Relaxed structures: P4bm Ba2TiSi2O8(110) on Pmc21 ScAlN2(100) [wurtzite (11-20)]

1 cell of Ba2TiSi2O8(110) on 2 of ScAlN2(100), with [001] along [001]; the film is strained by −2.0% and −4.3% in the plane and +2.1% along its normal. The learned potential PET-MAD placed the film on the substrate, for up to three pairs of terminations. DFT then relaxed up to 6 Å on each side of the interface, with the rest of the substrate held and the rest of the film rigid, and the same atoms of each slab alone.

The interface (24 Al, 12 Ba, 48 N, 48 O, 24 Sc, 12 Si and 6 Ti atoms), relaxed in r2SCAN+rVV10:
174
Lattice="4.9339 0 0 0 11.8311 0 0 0 51.2" pbc="T T F"
N 1.918 2.082 6.648
N 4.385 3.836 6.648
N 1.918 7.997 6.648
N 4.385 9.751 6.648
Al 0.166 2.229 6.957
Al 2.633 3.689 6.957
Al 0.166 8.144 6.957
Al 2.633 9.604 6.957
Sc 2.455 1.004 8.265
Sc 4.923 4.914 8.266
Sc 2.455 6.919 8.265
Sc 4.923 10.83 8.266
N 4.599 1.103 8.352
N 2.132 4.816 8.351
N 4.599 7.018 8.352
N 2.132 10.731 8.351
Al 0.088 2.025 10.006
N 1.971 2.114 9.955
N 4.437 3.802 9.954
Al 2.554 3.891 10.005
Al 0.088 7.941 10.006
N 1.971 8.029 9.955
N 4.437 9.717 9.954
Al 2.554 9.806 10.005
Sc 2.464 1.038 11.633
N 4.626 1.085 11.633
N 2.159 4.83 11.633
Sc 4.931 4.878 11.633
Sc 2.464 6.953 11.633
N 4.626 7.001 11.633
N 2.159 10.746 11.633
Sc 4.931 10.793 11.633
Al 0.092 2.013 13.294
N 1.97 2.132 13.294
N 4.437 3.784 13.294
Al 2.559 3.903 13.294
Al 0.092 7.928 13.294
N 1.97 8.047 13.294
N 4.437 9.7 13.294
Al 2.559 9.818 13.294
Sc 2.464 1.038 14.955
N 4.626 1.085 14.955
N 2.159 4.83 14.955
Sc 4.931 4.878 14.955
Sc 2.464 6.953 14.955
N 4.626 7.001 14.955
N 2.159 10.746 14.955
Sc 4.931 10.793 14.955
Al 0.092 2.013 16.616
N 1.97 2.132 16.616
N 4.437 3.784 16.616
Al 2.559 3.903 16.616
Al 0.092 7.928 16.616
N 1.97 8.047 16.616
N 4.437 9.7 16.616
Al 2.559 9.818 16.616
Sc 2.464 1.038 18.277
N 4.626 1.085 18.277
N 2.159 4.83 18.277
Sc 4.931 4.878 18.277
Sc 2.464 6.953 18.277
N 4.626 7.001 18.277
N 2.159 10.746 18.277
Sc 4.931 10.793 18.277
Al 0.092 2.013 19.938
N 1.97 2.132 19.938
N 4.437 3.784 19.938
Al 2.559 3.903 19.938
Al 0.092 7.928 19.938
N 1.97 8.047 19.938
N 4.437 9.7 19.938
Al 2.559 9.818 19.938
N 2.125 10.868 21.428
N 4.599 1.116 21.615
N 2.11 4.791 21.589
Sc 4.902 4.831 21.632
Sc 2.484 6.939 21.61
N 4.659 6.965 21.567
Sc 4.907 10.845 21.625
Sc 2.426 1.119 21.668
Al 2.516 10.014 22.996
Al 0.248 7.983 23.114
N 2.066 8.199 23.14
Al 2.386 3.856 23.234
N 4.39 9.706 23.349
Al 0.015 1.964 23.354
N 1.893 2.104 23.443
N 4.308 3.771 23.358
N 2.067 10.816 24.564
Sc 4.059 5.283 24.741
N 4.732 7.161 24.734
N 2.007 5.09 24.759
N 4.55 0.94 24.897
Sc 3.179 8.461 24.898
Sc 2.462 0.855 25.11
Sc 0.099 10.798 25.191
Ti 1.289 6.217 26.034
O 1.815 8.073 26.467
O 4.77 5.321 26.608
O 3.693 9.719 26.608
Ba 4.684 2.825 26.876
Si 2.225 9.454 27.247
O 1.139 10.597 27.21
O 2.58 1.203 27.32
O 2.182 5.809 27.796
O 2.616 3.271 28.718
Si 2.058 1.697 28.779
O 2.545 9.042 28.837
O 0.471 1.657 28.947
Si 1.904 4.738 28.98
Ba 4.375 6.91 28.964
Ba 4.431 11.143 29.094
O 0.355 4.529 29.194
O 2.668 1.026 30.145
O 2.676 5.294 30.297
O 0.392 9.025 30.377
Si 1.977 9.048 30.393
Ba 4.373 3.114 31.057
O 2.659 7.789 31.135
O 2.605 10.357 31.125
O 0.396 0.195 31.962
Ti 2.095 0.193 31.962
O 0.395 6.108 31.961
Ti 2.095 6.108 31.959
O 2.657 1.868 32.766
O 2.649 4.431 32.76
Ba 4.395 9.064 32.902
O 0.394 3.147 33.506
Si 1.976 3.149 33.477
O 2.608 6.877 33.709
O 2.603 11.253 33.709
Ba 4.388 1.093 35.038
O 2.547 3.151 35.039
Ba 4.388 5.206 35.041
Si 1.973 7.547 35.039
O 0.389 7.595 35.039
O 2.607 9.066 35.04
O 0.386 10.533 35.04
Si 1.97 10.582 35.04
O 2.606 6.875 36.37
O 2.604 11.255 36.37
O 0.394 3.149 36.573
Si 1.977 3.15 36.602
Ba 4.395 9.065 37.178
O 2.654 1.868 37.315
O 2.651 4.432 37.317
O 0.395 0.193 38.12
Ti 2.095 0.193 38.118
O 0.396 6.11 38.12
Ti 2.095 6.108 38.12
O 2.594 7.85 38.749
Ba 4.541 2.867 39.04
O 2.658 10.365 38.955
Si 1.946 9.074 39.612
O 0.366 9.161 39.577
O 2.685 0.886 39.905
O 2.392 5.638 40.007
O 2.517 3.219 40.692
Ba 4.488 7.018 40.793
O 0.486 1.578 41.248
Si 2.084 1.673 41.189
Si 1.943 4.647 41.181
O 2.415 8.722 41.161
O 0.376 4.563 41.393
Ba 4.221 10.986 41.56
O 2.759 1.55 42.635
O 2.7 5.059 42.614
O 0.127 8.689 42.563
Si 1.663 9.054 42.67
O 2.03 10.553 42.957
Ba 4.715 2.904 43.251
O 2.333 7.814 43.602
Ti 2.244 6.121 44.058
O 0.714 5.609 44.547

The strained slab of P4bm Ba2TiSi2O8(110) alone (12 Ba, 48 O, 12 Si and 6 Ti atoms), relaxed in r2SCAN+rVV10:
78
Lattice="4.9339 0 0 0 11.8311 0 0 0 33.6" pbc="T T F"
O 0.978 5.243 7.258
O 2.794 8.061 7.995
Ti 1.815 6.405 8.175
Ba 4.46 3.14 8.583
O 1.286 10.277 8.932
Si 1.84 8.829 9.085
O 0.732 7.565 9.166
O 2.84 1.143 9.256
O 2.791 5.41 9.453
Ba 4.301 11.096 10.366
O 0.499 1.679 10.541
Si 2.095 1.624 10.578
O 0.464 4.577 10.55
O 2.603 8.815 10.627
O 2.716 3.18 10.73
Si 2.037 4.647 10.691
Ba 4.449 6.908 11.248
O 2.606 0.993 12.005
O 2.525 5.34 12.061
O 0.415 9.177 12.136
Si 1.999 9.101 12.164
Ba 4.474 2.913 12.803
O 2.687 10.372 12.887
O 2.566 7.828 13.024
O 0.393 0.193 13.766
Ti 2.092 0.19 13.766
O 0.392 6.106 13.766
Ti 2.092 6.106 13.764
O 2.654 1.865 14.57
O 2.646 4.428 14.565
Ba 4.392 9.062 14.707
O 0.391 3.145 15.311
Si 1.974 3.147 15.281
O 2.605 6.875 15.513
O 2.6 11.251 15.514
Ba 4.385 1.091 16.842
O 2.544 3.149 16.843
Ba 4.385 5.203 16.845
Si 1.97 7.545 16.844
O 0.386 7.593 16.843
O 2.604 9.063 16.845
O 0.383 10.531 16.845
Si 1.967 10.58 16.845
O 2.603 6.873 18.174
O 2.601 11.252 18.174
O 0.391 3.147 18.377
Si 1.974 3.147 18.406
Ba 4.393 9.062 18.982
O 2.651 1.866 19.119
O 2.648 4.429 19.122
O 0.392 0.19 19.924
Ti 2.092 0.19 19.922
O 0.393 6.108 19.925
Ti 2.092 6.106 19.925
O 2.591 7.848 20.553
Ba 4.538 2.865 20.844
O 2.655 10.362 20.759
Si 1.943 9.072 21.416
O 0.364 9.159 21.381
O 2.682 0.884 21.709
O 2.389 5.636 21.811
O 2.514 3.216 22.497
Ba 4.485 7.016 22.598
Si 2.081 1.671 22.994
Si 1.94 4.645 22.985
O 2.412 8.72 22.965
O 0.483 1.576 23.053
O 0.373 4.561 23.198
Ba 4.218 10.984 23.364
O 2.756 1.548 24.439
O 2.697 5.056 24.419
O 0.124 8.687 24.367
Si 1.66 9.052 24.474
O 2.027 10.551 24.762
Ba 4.712 2.901 25.055
O 2.33 7.812 25.406
Ti 2.241 6.119 25.863
O 0.711 5.606 26.351

The interface (24 Al, 12 Ba, 48 N, 48 O, 24 Sc, 12 Si and 6 Ti atoms), relaxed in r2SCAN+rVV10:
174
Lattice="4.9339 0 0 0 11.8311 0 0 0 51.84" pbc="T T F"
Sc 2.434 1.011 6.734
Sc 4.901 4.91 6.735
Sc 2.434 6.927 6.734
Sc 4.901 10.825 6.735
N 4.542 0.983 6.87
N 2.078 4.938 6.87
N 4.542 6.899 6.87
N 2.078 10.853 6.87
Al 0.052 1.985 8.414
N 1.951 2.125 8.371
N 4.422 3.794 8.372
Al 2.521 3.933 8.413
Al 0.052 7.901 8.414
N 1.951 8.04 8.371
N 4.422 9.71 8.372
Al 2.521 9.849 8.413
Sc 2.454 1.039 10.074
N 4.621 1.086 10.1
N 2.154 4.832 10.101
Sc 4.924 4.878 10.076
Sc 2.454 6.955 10.074
N 4.621 7.002 10.1
N 2.154 10.748 10.101
Sc 4.924 10.793 10.076
Al 0.092 2.013 11.738
N 1.97 2.132 11.738
N 4.437 3.784 11.738
Al 2.559 3.903 11.738
Al 0.092 7.928 11.738
N 1.97 8.047 11.738
N 4.437 9.7 11.738
Al 2.559 9.818 11.738
Sc 2.464 1.038 13.399
N 4.626 1.085 13.399
N 2.159 4.83 13.399
Sc 4.931 4.878 13.399
Sc 2.464 6.953 13.399
N 4.626 7.001 13.399
N 2.159 10.746 13.399
Sc 4.931 10.793 13.399
Al 0.092 2.013 15.06
N 1.97 2.132 15.06
N 4.437 3.784 15.06
Al 2.559 3.903 15.06
Al 0.092 7.928 15.06
N 1.97 8.047 15.06
N 4.437 9.7 15.06
Al 2.559 9.818 15.06
Sc 2.464 1.038 16.721
N 4.626 1.085 16.721
N 2.159 4.83 16.721
Sc 4.931 4.878 16.721
Sc 2.464 6.953 16.721
N 4.626 7.001 16.721
N 2.159 10.746 16.721
Sc 4.931 10.793 16.721
Al 0.092 2.013 18.382
N 1.97 2.132 18.382
N 4.437 3.784 18.382
Al 2.559 3.903 18.382
Al 0.092 7.928 18.382
N 1.97 8.047 18.382
N 4.437 9.7 18.382
Al 2.559 9.818 18.382
Sc 2.464 1.038 20.043
N 4.626 1.085 20.043
N 2.159 4.83 20.043
Sc 4.931 4.878 20.043
Sc 2.464 6.953 20.043
N 4.626 7.001 20.043
N 2.159 10.746 20.043
Sc 4.931 10.793 20.043
Al 0.103 2.027 21.676
N 1.992 2.107 21.727
N 4.439 3.792 21.698
Al 2.556 3.896 21.705
Al 0.086 7.923 21.676
N 1.974 8.038 21.713
N 4.45 9.716 21.726
Al 2.565 9.811 21.659
N 4.651 1.082 23.286
N 2.088 4.785 23.349
N 4.565 6.963 23.299
N 2.17 10.807 23.307
Sc 2.505 1.092 23.425
Sc 2.417 6.866 23.389
Sc 0.011 10.845 23.392
Sc 4.868 4.81 23.46
Al 2.648 9.588 24.626
Al 0.136 8.062 24.694
Al 0.076 2.016 24.911
N 1.892 8.028 24.949
N 4.303 3.655 24.982
Al 2.514 4.009 25.029
N 4.387 9.702 25.019
N 1.902 2.136 25.192
O 4.348 0.926 26.185
O 2.169 4.944 26.492
Ti 2.855 1.732 26.763
Ba 0.263 10.465 27.52
Si 3.016 4.713 27.841
O 1.97 0.673 27.988
O 3.037 3.045 28.036
O 4.484 5.239 27.963
O 2.031 8.592 28.185
O 2.227 5.047 29.334
O 4.264 0.44 29.354
Si 2.689 0.377 29.473
Ba 0.38 2.894 29.519
Si 2.663 9.194 29.507
Ba 0.292 6.927 29.627
O 4.252 9.303 29.572
O 2.073 10.725 29.702
O 2.081 1.191 30.721
Si 2.724 4.886 30.939
O 2.044 8.544 30.856
O 4.306 4.812 31
O 2.034 3.586 31.635
Ba 0.234 10.773 31.627
O 2.075 6.123 31.748
Ti 2.593 1.929 32.526
O 4.292 1.929 32.528
Ti 2.592 7.845 32.528
O 4.291 7.847 32.528
O 2.039 0.252 33.327
O 2.03 9.52 33.332
Ba 0.292 4.885 33.468
Si 2.711 10.801 34.043
O 4.294 10.8 34.073
O 2.08 2.698 34.275
O 2.085 7.074 34.276
Ba 0.3 1.027 35.607
Si 2.715 3.368 35.606
O 4.299 3.416 35.605
O 2.081 4.886 35.607
Si 2.717 6.403 35.606
O 4.302 6.354 35.607
Ba 0.3 8.745 35.604
O 2.141 10.804 35.605
O 2.082 2.696 36.936
O 2.084 7.076 36.936
O 4.294 10.801 37.139
Si 2.711 10.802 37.168
Ba 0.292 4.886 37.744
O 2.037 0.253 37.884
O 2.033 9.52 37.881
Ti 2.592 1.929 38.687
O 4.291 1.931 38.687
Ti 2.593 7.845 38.684
O 4.292 7.845 38.686
O 2.093 3.671 39.315
O 2.029 6.186 39.521
Ba 0.146 10.519 39.606
O 4.321 4.982 40.143
Si 2.741 4.895 40.178
O 2.003 8.539 40.471
O 2.296 1.459 40.574
O 2.17 10.871 41.259
Ba 0.2 2.839 41.36
Si 2.744 0.468 41.747
O 2.273 4.543 41.727
O 4.202 9.23 41.815
Si 2.603 9.325 41.756
O 4.311 0.384 41.96
Ba 0.466 6.807 42.126
O 4.561 4.51 43.129
O 1.987 0.88 43.181
Si 3.024 4.875 43.236
O 1.929 9.202 43.201
O 2.657 6.375 43.524
Ba 4.906 10.556 43.817
O 2.354 3.635 44.168
Ti 2.443 1.942 44.625
O 3.973 1.429 45.113
